Relaxed structures from a DFT study of a vacancy of Al in AlN (P63mc)

They can include metastable forms and reference structures, such as a clean host or a free molecule. Learned potentials proposed many of the starting structures, and made any amorphous part.

A periodic cell (Al79N80, net moment 3 μB), relaxed in HSE06:
159
Lattice="-12.4285 0 0 6.2142 -5.3817 9.9579 -1.5536 13.4542 0" pbc="T T T"
Al -12.465 1.802 0.026
Al -9.284 1.802 0.025
Al -6.207 1.8 0
Al -3.115 1.801 0.001
Al -10.875 4.476 0.001
Al -7.761 4.489 -0.001
Al -1.56 4.487 0
Al -12.428 7.162 0.002
Al -9.32 7.166 0.001
Al -10.886 9.83 0.024
Al -1.543 9.83 0.024
Al -7.772 9.869 0
Al -4.657 9.87 -0.001
Al -9.299 12.585 0.025
Al -6.214 12.562 0.003
Al -3.129 12.585 0.025
N -7.758 -0.892 1.91
N -4.66 -0.895 1.902
N -1.563 -0.891 1.911
N -9.311 1.8 1.911
N -6.213 1.793 1.901
N -3.108 1.795 1.903
N -0.01 1.8 1.912
N -10.875 4.481 1.902
N -7.765 4.485 1.9
N -4.66 4.484 1.899
N -1.556 4.485 1.901
N -9.32 7.17 1.901
N -6.213 7.176 1.899
N -3.108 7.172 1.9
N 0 7.172 1.902
N -10.875 9.853 1.909
N -7.768 9.867 1.901
N -4.66 9.868 1.901
N -1.553 9.854 1.909
N -10.875 -0.897 2.066
Al -10.875 0.913 2.48
Al -7.764 0.899 2.504
Al -4.66 0.898 2.494
Al -1.557 0.899 2.505
Al -9.319 3.593 2.493
Al -6.213 3.587 2.488
Al -3.107 3.588 2.491
Al -0.003 3.594 2.496
Al -10.875 6.276 2.49
Al -7.766 6.278 2.487
Al -4.661 6.277 2.487
Al -1.554 6.277 2.49
Al -9.318 8.964 2.49
Al -6.214 8.97 2.485
Al -3.11 8.965 2.49
Al 0 8.964 2.502
Al -10.861 11.651 2.478
Al -7.763 11.66 2.494
Al -4.665 11.661 2.494
Al -1.567 11.652 2.478
N -9.312 -1.8 4.392
N -6.212 -1.793 4.391
N -3.109 -1.793 4.391
N -0.01 -1.799 4.392
N -7.766 0.898 4.398
N -4.66 0.896 4.394
N -1.555 0.899 4.4
N 1.553 0.91 4.394
N -9.322 3.591 4.391
N -6.214 3.585 4.386
N -3.106 3.587 4.39
N -0.002 3.592 4.396
N -7.767 6.278 4.388
N -4.661 6.277 4.387
N -1.553 6.278 4.389
N 1.552 6.277 4.389
N -9.321 8.968 4.386
N -6.214 8.97 4.386
N -3.108 8.968 4.386
N 0 8.967 4.397
Al -7.766 -0.898 4.981
Al -4.661 -0.898 4.984
Al -1.555 -0.898 4.982
Al 1.553 -0.897 4.955
Al -9.321 1.796 4.982
Al -6.213 1.793 4.983
Al -3.109 1.795 4.985
Al 0 1.797 4.983
Al -7.766 4.482 4.974
Al -4.661 4.481 4.973
Al -1.556 4.486 4.983
Al 1.554 4.486 4.983
Al -9.323 7.175 4.973
Al -6.214 7.176 4.967
Al -3.106 7.176 4.973
Al 0 7.173 4.982
Al -7.77 9.867 4.973
Al -4.658 9.867 4.973
Al -1.555 9.865 4.98
Al 1.555 9.865 4.98
N -6.218 -3.59 6.868
N -3.103 -3.59 6.869
N 0 -3.589 6.88
N 3.107 -3.589 6.88
N -7.766 -0.899 6.881
N -4.66 -0.902 6.884
N -1.555 -0.897 6.882
N 1.554 -0.896 6.868
N -6.212 1.791 6.883
N -3.109 1.793 6.884
N -0.001 1.797 6.883
N 3.109 1.795 6.882
N -7.763 4.48 6.869
N -4.664 4.48 6.869
N -1.557 4.486 6.884
N 1.556 4.486 6.884
N -9.322 7.179 6.869
N -6.214 7.175 6.872
N -3.106 7.179 6.869
N 0 7.174 6.882
Al -7.76 6.282 7.442
Al -4.667 6.282 7.442
Al -6.214 8.961 7.441
Al -6.215 -1.8 7.47
Al -3.106 -1.799 7.47
Al 0.003 -1.792 7.462
Al 3.104 -1.793 7.462
Al -7.768 0.895 7.468
Al -4.66 0.893 7.471
Al -1.554 0.897 7.468
Al 1.554 0.896 7.462
Al -6.214 3.586 7.466
Al -3.112 3.589 7.471
Al 0 3.591 7.471
Al 3.111 3.59 7.47
Al -1.558 6.281 7.47
Al 1.557 6.282 7.47
Al -3.107 8.969 7.465
Al 0 8.969 7.467
Al 3.107 8.969 7.465
N -4.661 -4.283 9.311
N -4.49 6.179 9.312
N 4.489 6.179 9.312
N -1.543 -4.478 9.368
N 1.553 -4.482 9.369
N 4.65 -4.478 9.369
N -6.223 -1.79 9.371
N -3.098 -1.789 9.372
N 0.003 -1.791 9.366
N 3.103 -1.791 9.366
N -4.66 0.889 9.372
N -1.55 0.898 9.369
N 1.551 0.896 9.366
N 4.658 0.895 9.369
N -6.214 3.573 9.369
N -3.106 3.576 9.372
N 0 3.592 9.372
N 3.105 3.578 9.372
N -1.548 6.283 9.371
N 1.548 6.284 9.371
Al 1.553 -0.895 9.956
Al 0.001 1.797 9.955
Al 3.104 1.787 9.957

A periodic cell (Al79N80, charge +1), relaxed in HSE06:
159
Lattice="-12.4285 0 0 6.2142 -5.3817 9.9579 -1.5536 13.4542 0" pbc="T T T"
Al -12.485 1.823 0.027
Al -9.265 1.823 0.026
Al -6.203 1.802 0
Al -3.119 1.803 0.001
Al -10.875 4.482 0
Al -7.758 4.493 0.001
Al -4.662 4.487 0.002
Al -1.562 4.491 0
Al -12.428 7.159 0
Al -9.317 7.162 0
Al -6.213 7.178 0.001
Al -3.113 7.165 0.001
Al -10.879 9.802 0.025
Al -1.55 9.802 0.025
Al -7.767 9.865 0
Al -4.662 9.866 0
Al -9.27 12.592 0.026
Al -6.214 12.562 0
Al -3.158 12.593 0.027
N -7.761 -0.893 1.907
N -4.66 -0.895 1.898
N -1.559 -0.892 1.907
N -9.314 1.796 1.907
N -6.215 1.791 1.9
N -3.106 1.792 1.9
N -0.008 1.797 1.907
N -10.876 4.48 1.899
N -7.765 4.484 1.901
N -4.66 4.483 1.902
N -1.555 4.484 1.899
N -9.32 7.17 1.9
N -6.213 7.176 1.903
N -3.108 7.171 1.901
N 0 7.174 1.899
N -10.876 9.856 1.906
N -7.769 9.868 1.901
N -4.659 9.868 1.901
N -1.552 9.856 1.906
N -10.875 -0.901 2.147
Al -7.761 0.901 2.508
Al -4.66 0.899 2.493
Al -1.56 0.901 2.508
Al -10.875 0.956 2.511
Al -9.319 3.598 2.493
Al -6.212 3.586 2.487
Al -3.107 3.588 2.49
Al -0.004 3.599 2.497
Al -10.876 6.275 2.488
Al -7.765 6.277 2.489
Al -4.662 6.275 2.489
Al -1.553 6.276 2.489
Al -9.314 8.959 2.489
Al -6.214 8.969 2.487
Al -3.115 8.959 2.49
Al 0 8.96 2.506
Al -10.822 11.628 2.51
Al -1.606 11.628 2.511
Al -7.757 11.659 2.494
Al -4.671 11.66 2.494
N -9.316 -1.798 4.401
N -6.214 -1.79 4.388
N -3.107 -1.79 4.388
N -0.006 -1.797 4.401
N -7.768 0.897 4.398
N -4.66 0.896 4.391
N -1.554 0.898 4.399
N 1.553 0.903 4.401
N -9.324 3.586 4.388
N -6.214 3.583 4.384
N -3.104 3.585 4.388
N -0.001 3.588 4.393
N -7.768 6.278 4.393
N -4.66 6.278 4.393
N -1.551 6.276 4.387
N 1.551 6.276 4.386
N -9.325 8.97 4.384
N -6.214 8.971 4.392
N -3.104 8.971 4.384
N 0 8.968 4.397
Al -7.762 -0.894 4.989
Al -4.66 -0.896 4.982
Al -1.559 -0.893 4.99
Al 1.553 -0.897 4.984
Al -9.317 1.797 4.989
Al -6.211 1.793 4.983
Al -3.109 1.794 4.983
Al -0.006 1.799 4.991
Al -7.767 4.477 4.967
Al -4.66 4.476 4.965
Al -1.555 4.484 4.98
Al 1.553 4.484 4.981
Al -9.328 7.176 4.966
Al -6.214 7.175 4.963
Al -3.101 7.176 4.966
Al 0 7.171 4.98
Al -7.774 9.87 4.966
Al -4.655 9.87 4.967
Al -1.553 9.859 4.988
Al 1.553 9.859 4.988
N -6.223 -3.586 6.862
N -3.098 -3.586 6.863
N 0.001 -3.587 6.883
N 3.106 -3.588 6.883
N -7.768 -0.897 6.883
N -4.66 -0.901 6.882
N -1.552 -0.897 6.884
N 1.554 -0.896 6.88
N -6.213 1.79 6.882
N -3.107 1.791 6.882
N 0 1.796 6.885
N 3.107 1.793 6.884
N -7.766 4.476 6.864
N -4.662 4.475 6.864
N -1.555 4.485 6.882
N 1.555 4.485 6.881
N -9.327 7.181 6.863
N -6.214 7.175 6.888
N -3.101 7.181 6.863
N 0 7.175 6.879
Al -7.772 6.275 7.405
Al -4.655 6.275 7.404
Al -6.214 8.976 7.403
Al -6.216 -1.795 7.464
Al -3.105 -1.794 7.465
Al 0.001 -1.792 7.47
Al 3.106 -1.793 7.469
Al -7.768 0.896 7.469
Al -4.66 0.894 7.469
Al -1.553 0.898 7.47
Al 1.552 0.897 7.471
Al -6.214 3.583 7.458
Al -3.107 3.585 7.463
Al 0 3.59 7.471
Al 3.107 3.587 7.465
Al -1.553 6.279 7.461
Al 1.553 6.279 7.462
Al -3.105 8.97 7.459
Al 0 8.968 7.467
Al 3.106 8.971 7.46
N -4.661 -4.241 9.287
N -4.452 6.159 9.291
N 4.452 6.159 9.291
N -1.545 -4.48 9.367
N 1.554 -4.484 9.369
N 4.652 -4.479 9.367
N -6.221 -1.786 9.367
N -3.099 -1.785 9.368
N 0.002 -1.792 9.37
N 3.104 -1.791 9.37
N -4.659 0.892 9.37
N -1.549 0.898 9.37
N 1.55 0.896 9.37
N 4.658 0.898 9.369
N -6.214 3.577 9.366
N -3.103 3.577 9.368
N 0 3.59 9.372
N 3.102 3.578 9.368
N -1.546 6.279 9.366
N 1.546 6.28 9.366

A periodic cell (Al79N80, charge -3), relaxed in HSE06:
159
Lattice="-12.4285 0 0 6.2142 -5.3817 9.9579 -1.5536 13.4542 0" pbc="T T T"
Al -12.429 7.176 0
Al -9.317 7.158 0.001
Al -6.214 12.565 0.007
N -7.754 -0.893 1.91
N -4.66 -0.891 1.91
N -1.567 -0.891 1.91
N -9.308 1.806 1.91
N -6.211 1.796 1.897
N -3.11 1.799 1.9
N -0.012 1.808 1.912
N -10.875 4.482 1.903
N -7.756 4.488 1.894
N -4.661 4.483 1.886
N -1.563 4.489 1.899
N -9.317 7.162 1.901
N -6.21 7.176 1.884
N -3.114 7.164 1.893
N -0.001 7.168 1.904
N -10.871 9.846 1.907
N -1.556 9.847 1.907
N -7.767 9.865 1.898
N -4.661 9.868 1.897
N -10.874 -0.897 2.363
Al -10.874 0.896 2.479
Al -7.775 0.891 2.485
Al -4.661 0.899 2.488
Al -1.546 0.893 2.486
Al -9.315 3.586 2.483
Al -6.212 3.584 2.482
Al -3.109 3.588 2.485
Al -0.005 3.587 2.487
Al -10.875 6.274 2.488
Al -7.759 6.278 2.485
Al -4.664 6.276 2.483
Al -1.558 6.28 2.487
Al -9.324 8.965 2.482
Al -6.213 8.971 2.48
Al -3.105 8.967 2.479
Al 0 8.976 2.488
Al -10.876 11.658 2.479
Al -7.77 11.663 2.487
Al -4.657 11.665 2.487
Al -1.552 11.659 2.478
N -9.252 -1.837 4.421
N -6.2 -1.797 4.389
N -3.121 -1.795 4.389
N -0.07 -1.836 4.42
N -7.764 0.899 4.395
N -4.66 0.898 4.393
N -1.558 0.901 4.397
N 1.554 0.98 4.422
N -9.313 3.607 4.386
N -6.211 3.584 4.377
N -3.109 3.59 4.386
N -0.01 3.609 4.395
N -7.758 6.278 4.376
N -4.666 6.272 4.375
N -1.558 6.28 4.386
N 1.554 6.278 4.387
N -9.312 8.953 4.378
N -6.213 8.964 4.374
N -3.117 8.953 4.376
N 0 8.964 4.395
Al 1.554 -0.898 4.733
Al -7.755 -0.905 4.987
Al -4.661 -0.903 4.986
Al -1.566 -0.905 4.986
Al -9.317 1.811 4.985
Al -6.215 1.795 4.982
Al -3.108 1.796 4.984
Al -0.003 1.81 4.985
Al -7.759 4.492 4.983
Al -4.666 4.487 4.985
Al -1.561 4.494 4.988
Al 1.558 4.488 4.984
Al -9.311 7.171 4.982
Al -6.212 7.177 5.002
Al -3.118 7.173 4.983
Al -0.001 7.174 4.985
Al -7.765 9.859 4.979
Al -4.662 9.86 4.978
Al -1.568 9.853 4.984
Al 1.567 9.853 4.985
N 1.554 -0.896 6.801
N -6.223 -3.591 6.859
N -3.097 -3.59 6.859
N 0.001 -3.602 6.884
N 3.107 -3.602 6.885
N -7.756 -0.893 6.886
N -4.66 -0.903 6.888
N -1.565 -0.892 6.885
N -6.209 1.79 6.881
N -3.111 1.796 6.882
N -0.011 1.806 6.887
N 3.119 1.804 6.884
N -7.757 4.476 6.861
N -4.667 4.474 6.861
N -1.561 4.489 6.887
N 1.558 4.488 6.884
N -9.322 7.18 6.861
N -6.213 7.175 6.874
N -3.106 7.18 6.86
N 0 7.168 6.88
Al 0.016 -1.788 7.419
Al 3.092 -1.788 7.42
Al 1.556 0.88 7.418
Al -6.213 -1.815 7.488
Al -3.108 -1.814 7.487
Al -7.765 0.897 7.471
Al -4.661 0.89 7.476
Al -1.557 0.898 7.47
Al -6.213 3.596 7.477
Al -3.123 3.599 7.49
Al 0 3.598 7.476
Al 3.123 3.601 7.487
Al -7.754 6.285 7.542
Al -4.673 6.284 7.542
Al -1.57 6.289 7.49
Al 1.57 6.288 7.488
Al -6.214 8.957 7.539
Al -3.117 8.962 7.476
Al 0 8.963 7.471
Al 3.117 8.962 7.476
N -4.661 -4.269 9.322
N 0.008 -1.794 9.344
N 3.099 -1.789 9.346
N 1.548 0.885 9.342
N -4.481 6.169 9.323
N 4.483 6.172 9.324
N -1.545 -4.479 9.371
N 1.554 -4.476 9.372
N 4.652 -4.477 9.372
N -6.243 -1.764 9.38
N -3.078 -1.763 9.38
N -4.661 0.885 9.374
N -1.542 0.897 9.368
N 4.656 0.899 9.371
N -3.092 3.543 9.38
N -6.214 3.568 9.37
N 0.002 3.596 9.372
N 3.09 3.55 9.378
N -1.523 6.291 9.381
N 1.523 6.294 9.379
Al -0.007 -3.588 9.945
Al 3.114 -3.585 9.946
Al -1.537 -0.895 9.946
Al 1.551 -0.902 9.934
Al 4.648 -0.893 9.949
Al 0.008 1.8 9.938
Al 3.096 1.783 9.946
Al -1.567 4.496 9.949
Al 1.567 4.501 9.949
Al -6.188 -3.603 9.953
Al -3.133 -3.603 9.952
Al -4.662 -0.92 9.952
Al -4.661 4.511 9.952
Al 4.662 4.513 9.951
Al -3.14 7.159 9.953
Al 3.14 7.161 9.952

A periodic cell (Al79N80, charge -2, net moment 1 μB), relaxed in HSE06:
159
Lattice="-12.4285 0 0 6.2142 -5.3817 9.9579 -1.5536 13.4542 0" pbc="T T T"
Al -12.435 1.787 0.001
Al -6.201 1.788 0.018
Al -3.105 1.788 0.007
Al -7.768 4.497 0.004
Al -4.661 4.484 0.003
Al -1.552 4.482 -0.001
Al -12.431 7.179 0
Al -9.317 7.178 0.002
Al -6.21 7.181 -0.001
Al -10.873 9.865 0.004
Al -7.762 9.863 0.003
Al -4.669 9.873 0.005
Al -9.31 12.545 0.016
Al -12.438 12.552 0.002
Al -6.213 12.553 0.004
N -9.32 1.794 1.846
N -10.874 -0.908 1.905
N -7.767 -0.91 1.913
N -4.669 -0.9 1.883
N -1.543 -0.898 1.877
N -6.203 1.796 1.913
N -3.106 1.788 1.908
N -0.008 1.799 1.903
N -10.882 4.494 1.904
N -7.759 4.491 1.905
N -4.657 4.482 1.903
N -1.558 4.486 1.901
N -9.318 7.179 1.904
N -6.206 7.166 1.879
N -3.112 7.169 1.882
N -0.006 7.179 1.904
N -10.876 9.86 1.902
N -7.77 9.871 1.882
N -4.667 9.87 1.888
N -1.554 9.869 1.882
Al -3.129 8.981 2.443
Al -10.865 0.903 2.453
Al -7.776 0.899 2.46
Al -4.657 0.878 2.511
Al -1.554 0.882 2.504
Al -9.319 3.577 2.454
Al -6.214 3.587 2.494
Al -3.109 3.58 2.494
Al -0.001 3.588 2.486
Al -10.873 6.286 2.491
Al -7.755 6.288 2.504
Al -4.668 6.282 2.491
Al -1.563 6.282 2.49
Al -9.306 8.977 2.505
Al -0.008 8.977 2.492
Al -10.874 11.656 2.494
Al -7.757 11.652 2.501
Al -1.562 11.663 2.49
Al -6.212 8.97 2.552
Al -4.66 11.659 2.552
N -3.09 -1.608 4.342
N -2.891 8.841 4.305
N -6.366 8.862 4.341
N -9.325 -1.788 4.395
N -6.217 -1.792 4.394
N 0.007 -1.779 4.39
N -7.775 0.897 4.377
N -4.682 0.917 4.403
N -1.525 0.932 4.398
N 1.559 0.903 4.372
N -9.329 3.577 4.371
N -6.222 3.586 4.394
N -3.11 3.584 4.394
N 0.006 3.6 4.387
N -7.788 6.24 4.398
N -4.669 6.259 4.389
N -1.558 6.269 4.391
N 1.548 6.289 4.39
N -9.353 8.981 4.398
N -0.006 8.98 4.393
Al -7.757 -0.901 4.971
Al -4.623 -0.924 4.975
Al -1.581 -0.897 4.977
Al 1.553 -0.886 4.971
Al -9.322 1.791 4.964
Al -6.222 1.79 4.974
Al -3.108 1.776 4.974
Al 0.012 1.804 4.97
Al -7.779 4.473 4.973
Al -4.669 4.476 4.981
Al -1.554 4.475 4.976
Al 1.56 4.492 4.964
Al -3.135 7.131 5.011
Al -9.311 7.188 4.97
Al -6.228 7.197 4.976
Al -0.008 7.183 4.977
Al -7.725 9.85 4.974
Al -1.538 9.912 5.014
Al 1.552 9.874 4.984
N -6.221 -3.587 6.887
N 0.008 -3.584 6.894
N 3.103 -3.586 6.884
N -7.769 -0.897 6.88
N -4.665 -0.89 6.89
N -1.539 -0.883 6.889
N 1.555 -0.896 6.878
N -6.22 1.795 6.881
N -3.106 1.795 6.88
N 0.01 1.8 6.874
N 3.107 1.792 6.872
N -7.774 4.474 6.878
N -4.661 4.481 6.883
N -1.552 4.481 6.875
N 1.556 4.487 6.867
N -9.323 7.177 6.875
N -6.218 7.156 6.887
N -3.106 7.163 6.891
N -0.003 7.177 6.876
N -3.09 -3.598 7.212
Al -3.101 -1.815 7.448
Al -6.193 8.975 7.447
Al -6.203 -1.801 7.462
Al -0.009 -1.79 7.476
Al 3.108 -1.793 7.467
Al -7.767 0.894 7.463
Al -4.66 0.89 7.463
Al -1.55 0.897 7.463
Al 1.553 0.895 7.461
Al -6.217 3.586 7.465
Al -3.108 3.585 7.466
Al 0.004 3.589 7.461
Al 3.103 3.585 7.464
Al -7.767 6.278 7.458
Al -4.669 6.283 7.477
Al -1.554 6.276 7.471
Al 1.555 6.282 7.459
Al -3.115 8.972 7.494
Al 0.001 8.971 7.476
Al 3.114 8.974 7.463
N -4.707 -4.514 9.393
N -1.498 -4.519 9.412
N 1.564 -4.486 9.371
N 4.651 -4.485 9.364
N -6.216 -1.792 9.374
N 0.004 -1.794 9.379
N 3.107 -1.794 9.372
N -3.105 -1.738 9.394
N -4.666 0.912 9.372
N -1.548 0.911 9.365
N 1.555 0.892 9.358
N 4.66 0.897 9.366
N -6.215 3.589 9.366
N -3.107 3.588 9.365
N 0.003 3.589 9.354
N 3.101 3.584 9.363
N -7.775 6.268 9.357
N -4.659 6.275 9.378
N -1.547 6.267 9.361
N 1.553 6.278 9.353
Al -3.106 -3.589 9.811
Al 3.103 1.789 9.948
Al 4.657 4.486 9.947
Al -4.659 -0.888 9.957
Al 3.106 7.174 9.954

A periodic cell (Al79N80, charge -1, net moment 2 μB), relaxed in HSE06:
159
Lattice="-12.4285 0 0 6.2142 -5.3817 9.9579 -1.5536 13.4542 0" pbc="T T T"
Al -9.312 1.793 0
Al -3.117 1.805 0
Al -10.866 4.466 0.002
Al -3.083 7.125 0.017
Al -7.769 9.874 0.001
Al -4.686 9.914 0.02
N -10.861 -0.886 1.908
N -7.763 -0.896 1.902
N -4.663 -0.892 1.903
N -1.573 -0.878 1.911
N -9.311 1.797 1.904
N -6.214 1.796 1.897
N -3.116 1.802 1.903
N -0.001 1.791 1.902
N -10.868 4.471 1.905
N -7.763 4.487 1.895
N -4.663 4.484 1.896
N -1.554 4.478 1.902
N 0.007 7.148 1.908
N -9.317 7.174 1.897
N -6.209 7.179 1.897
N -3.105 7.162 1.906
N -10.857 9.87 1.907
N -7.76 9.871 1.903
N -4.667 9.875 1.908
N -1.559 9.862 2.14
Al -10.869 0.901 2.482
Al -7.764 0.895 2.488
Al -4.663 0.901 2.493
Al -1.561 0.907 2.489
Al -9.312 3.587 2.492
Al -6.215 3.588 2.49
Al -3.11 3.59 2.493
Al 0.001 3.582 2.487
Al -10.866 6.268 2.483
Al -7.765 6.28 2.485
Al -4.666 6.271 2.492
Al -1.544 6.271 2.496
Al -3.147 8.945 2.496
Al 0.04 8.943 2.453
Al -9.314 8.97 2.485
Al -6.219 8.97 2.494
Al -10.873 11.66 2.485
Al -7.767 11.663 2.492
Al -4.662 11.672 2.498
Al -1.556 11.706 2.453
N -9.318 -1.793 4.39
N -6.212 -1.796 4.393
N -3.111 -1.793 4.397
N -0.002 -1.783 4.381
N -7.764 0.894 4.385
N -4.662 0.898 4.391
N -1.557 0.905 4.394
N 1.554 0.902 4.386
N -9.315 3.589 4.392
N -6.214 3.588 4.382
N -3.11 3.59 4.391
N -0.002 3.588 4.388
N -7.764 6.278 4.38
N -4.662 6.276 4.386
N -1.555 6.275 4.394
N 1.557 6.277 4.383
N -9.315 8.967 4.386
N -6.215 8.968 4.391
N -3.119 8.962 4.397
N 0.008 8.963 4.38
Al -7.766 -0.898 4.98
Al -4.663 -0.894 4.986
Al -1.555 -0.893 4.975
Al 1.556 -0.895 4.969
Al -9.316 1.791 4.971
Al -6.215 1.798 4.988
Al -3.112 1.798 4.987
Al 0.001 1.796 4.979
Al -7.758 4.491 4.992
Al -4.667 4.483 4.991
Al -1.556 4.482 4.984
Al 1.555 4.487 4.971
Al -9.316 7.171 4.983
Al -6.217 7.171 4.99
Al -3.111 7.167 4.987
Al 0.004 7.172 4.973
Al -7.768 9.862 4.986
Al -4.668 9.867 4.988
Al -1.551 9.867 4.955
Al 1.558 9.863 4.972
N -6.213 -3.594 6.884
N -3.109 -3.589 6.882
N -0.001 -3.587 6.864
N 3.107 -3.589 6.873
N -7.765 -0.903 6.88
N -4.661 -0.899 6.882
N -1.554 -0.894 6.877
N 1.554 -0.896 6.873
N -6.218 1.788 6.872
N -3.11 1.795 6.886
N 0.003 1.796 6.881
N 3.112 1.787 6.865
N -7.762 4.487 6.88
N -4.663 4.487 6.875
N -1.554 4.483 6.881
N 1.551 4.489 6.865
N -9.327 7.173 6.868
N -6.211 7.171 6.875
N -3.108 7.173 6.882
N -0.003 7.175 6.875
Al 3.124 3.597 7.425
Al -6.212 -1.801 7.473
Al -3.107 -1.795 7.47
Al 0 -1.794 7.458
Al 3.108 -1.797 7.464
Al -7.761 0.896 7.468
Al -4.669 0.901 7.483
Al -1.555 0.902 7.47
Al 1.56 0.899 7.464
Al -6.224 3.59 7.544
Al -3.12 3.593 7.483
Al 0.004 3.594 7.468
Al -7.771 6.269 7.545
Al -4.67 6.273 7.479
Al -1.554 6.278 7.469
Al 1.558 6.283 7.466
Al -6.216 8.954 7.485
Al -3.107 8.968 7.465
Al -0.001 8.971 7.459
Al 3.107 8.958 7.478
N 2.899 3.466 9.294
N -4.639 -4.466 9.379
N -1.547 -4.485 9.366
N 1.546 -4.475 9.363
N 4.633 -4.452 9.374
N -6.21 -1.805 9.372
N -3.093 -1.798 9.369
N -0.001 -1.793 9.361
N 3.101 -1.787 9.365
N -4.642 0.856 9.377
N -1.546 0.902 9.369
N 1.554 0.889 9.366
N 4.669 0.874 9.369
N -6.086 3.49 9.357
N -3.081 3.594 9.377
N 0.002 3.597 9.369
N -4.655 6.281 9.374
N -1.551 6.286 9.37
N 1.54 6.298 9.368
N -7.787 6.439 9.357
Al -3.114 1.799 9.95
Al -6.214 -3.606 9.952
Al -0.003 -3.585 9.954
Al -1.551 -0.891 9.953
Al 1.55 -0.901 9.953
Al 4.667 -0.91 9.956
Al -6.2 1.799 9.953
Al 0.006 1.802 9.953
Al -4.691 4.472 9.951
Al -6.24 7.155 9.95
Al -3.114 7.172 9.955
Al -0.005 7.19 9.957
Al 3.121 7.183 9.953

A periodic cell (Al79N80, charge +1, net moment 2 μB), relaxed in HSE06:
159
Lattice="-12.4285 0 0 6.2142 -5.3817 9.9579 -1.5536 13.4542 0" pbc="T T T"
Al -12.486 1.825 0.027
Al -9.264 1.825 0.026
Al -6.203 1.802 0
Al -3.119 1.803 0.001
Al -10.874 4.483 0
Al -7.757 4.494 0.001
Al -4.661 4.487 0.002
Al -1.563 4.492 0
Al -12.428 7.158 -0.001
Al -9.316 7.162 0
Al -6.213 7.178 0.001
Al -3.113 7.164 0
Al -10.877 9.8 0.024
Al -1.551 9.8 0.024
Al -7.767 9.865 -0.001
Al -4.662 9.866 0
Al -9.27 12.592 0.025
Al -6.214 12.562 -0.001
Al -3.158 12.592 0.026
N -7.761 -0.892 1.906
N -4.66 -0.894 1.897
N -1.56 -0.891 1.906
N -9.312 1.798 1.907
N -6.214 1.792 1.899
N -3.106 1.793 1.9
N -0.008 1.799 1.908
N -10.875 4.481 1.899
N -7.765 4.485 1.901
N -4.66 4.483 1.902
N -1.555 4.485 1.898
N -9.32 7.17 1.9
N -6.213 7.176 1.903
N -3.108 7.172 1.9
N 0 7.174 1.899
N -10.876 9.856 1.905
N -7.768 9.868 1.901
N -4.659 9.869 1.901
N -1.552 9.856 1.905
N -10.874 -0.897 2.137
Al -7.761 0.901 2.507
Al -4.66 0.899 2.492
Al -1.56 0.902 2.508
Al -10.875 0.958 2.508
Al -9.318 3.6 2.493
Al -6.212 3.586 2.487
Al -3.107 3.588 2.489
Al -0.004 3.6 2.497
Al -10.876 6.275 2.487
Al -7.764 6.278 2.489
Al -4.662 6.276 2.489
Al -1.553 6.277 2.488
Al -9.313 8.959 2.489
Al -6.213 8.969 2.487
Al -3.114 8.96 2.49
Al 0 8.96 2.505
Al -10.823 11.629 2.506
Al -1.605 11.629 2.507
Al -7.757 11.659 2.493
Al -4.671 11.66 2.494
N -9.317 -1.796 4.397
N -6.214 -1.79 4.388
N -3.107 -1.79 4.388
N -0.004 -1.796 4.398
N -7.767 0.898 4.397
N -4.66 0.896 4.391
N -1.553 0.898 4.398
N 1.553 0.903 4.399
N -9.324 3.587 4.388
N -6.214 3.583 4.384
N -3.104 3.585 4.387
N 0 3.589 4.393
N -7.767 6.278 4.394
N -4.66 6.278 4.394
N -1.551 6.277 4.386
N 1.551 6.276 4.386
N -9.324 8.971 4.383
N -6.214 8.971 4.392
N -3.104 8.971 4.384
N 0 8.968 4.396
Al -7.762 -0.893 4.987
Al -4.66 -0.895 4.982
Al -1.558 -0.893 4.988
Al 1.553 -0.896 4.982
Al -9.316 1.797 4.988
Al -6.211 1.793 4.982
Al -3.109 1.794 4.983
Al -0.005 1.799 4.99
Al -7.766 4.477 4.967
Al -4.659 4.476 4.965
Al -1.555 4.485 4.98
Al 1.553 4.485 4.981
Al -9.328 7.176 4.966
Al -6.214 7.176 4.964
Al -3.1 7.177 4.966
Al 0 7.171 4.979
Al -7.773 9.87 4.967
Al -4.655 9.871 4.967
Al -1.553 9.86 4.986
Al 1.553 9.86 4.986
N -6.222 -3.586 6.863
N -3.098 -3.585 6.864
N 0.002 -3.587 6.882
N 3.107 -3.587 6.882
N -7.768 -0.898 6.882
N -4.66 -0.901 6.881
N -1.552 -0.896 6.882
N 1.554 -0.896 6.878
N -6.213 1.789 6.881
N -3.107 1.791 6.881
N 0.001 1.796 6.884
N 3.107 1.793 6.882
N -7.765 4.475 6.864
N -4.662 4.475 6.863
N -1.555 4.485 6.881
N 1.556 4.485 6.881
N -9.327 7.181 6.863
N -6.214 7.175 6.892
N -3.101 7.181 6.863
N 0.001 7.175 6.878
Al -7.774 6.274 7.406
Al -4.654 6.273 7.405
Al -6.214 8.977 7.407
Al -6.216 -1.794 7.464
Al -3.104 -1.794 7.465
Al 0.002 -1.792 7.469
Al 3.106 -1.792 7.469
Al -7.768 0.896 7.468
Al -4.659 0.894 7.468
Al -1.552 0.898 7.469
Al 1.553 0.897 7.47
Al -6.213 3.583 7.458
Al -3.107 3.584 7.463
Al 0 3.59 7.47
Al 3.107 3.586 7.464
Al -1.553 6.279 7.461
Al 1.553 6.28 7.461
Al -3.105 8.97 7.459
Al 0 8.969 7.466
Al 3.106 8.971 7.459
N -4.661 -4.236 9.292
N -4.448 6.154 9.29
N 4.449 6.154 9.29
N -1.546 -4.48 9.366
N 1.554 -4.484 9.368
N 4.653 -4.479 9.367
N -6.221 -1.784 9.366
N -3.098 -1.783 9.368
N 0.002 -1.792 9.37
N 3.104 -1.791 9.369
N -4.659 0.893 9.37
N -1.548 0.898 9.369
N 1.55 0.895 9.37
N 4.658 0.898 9.368
N -6.214 3.576 9.366
N -3.102 3.575 9.368
N 0.001 3.59 9.371
N 3.101 3.577 9.368
N -1.545 6.279 9.365
N 1.546 6.28 9.365
